Relaxed structures: Li4BaAs2

In Li4BaAs2, every Li atom was replaced by Na, Ag or In. Each began in the structure of Li4BaAs2, and the atoms and the lattice relaxed within its symmetry.

Na4BaAs2 (R-3m), relaxed in PBEsol (Quantum ESPRESSO):
{"group": "R-3m", "cell": {"a": 4.991, "c": 25.855}, "sites": [["As", "6c", 0, 0, 0.2552], ["Ba", "3a", 0, 0, 0], ["Na", "6c", 0, 0, 0.1389], ["Na", "6c", 0, 0, 0.4181]]}

Ag4BaAs2 (R-3m), relaxed in PBEsol (Quantum ESPRESSO):
{"group": "R-3m", "cell": {"a": 4.551, "c": 24.894}, "sites": [["Ag", "6c", 0, 0, 0.1454], ["Ag", "6c", 0, 0, 0.435], ["As", "6c", 0, 0, 0.2519], ["Ba", "3a", 0, 0, 0]]}

In4BaAs2 (R-3m), unstable to distortion according to a learned potential, relaxed in PBEsol (Quantum ESPRESSO):
{"group": "R-3m", "cell": {"a": 5.183, "c": 24.093}, "sites": [["As", "6c", 0, 0, 0.2543], ["Ba", "3a", 0, 0, 0], ["In", "6c", 0, 0, 0.1408], ["In", "6c", 0, 0, 0.4313]]}

In4BaAs2 (R-3m), held on the lattice of Li4BaAs2, relaxed in r2SCAN (VASP):
{"group": "R-3m", "cell": {"a": 4.459, "c": 25.049}, "sites": [["As", "6c", 0, 0, 0.273], ["Ba", "3a", 0, 0, 0], ["In", "6c", 0, 0, 0.1492], ["In", "6c", 0, 0, 0.4269]]}

In4BaAs2 (R-3m), held on the lattice of Li4BaAs2, relaxed in PBEsol (Quantum ESPRESSO):
{"group": "R-3m", "cell": {"a": 4.442, "c": 24.762}, "sites": [["As", "6c", 0, 0, 0.273], ["Ba", "3a", 0, 0, 0], ["In", "6c", 0, 0, 0.1466], ["In", "6c", 0, 0, 0.4252]]}
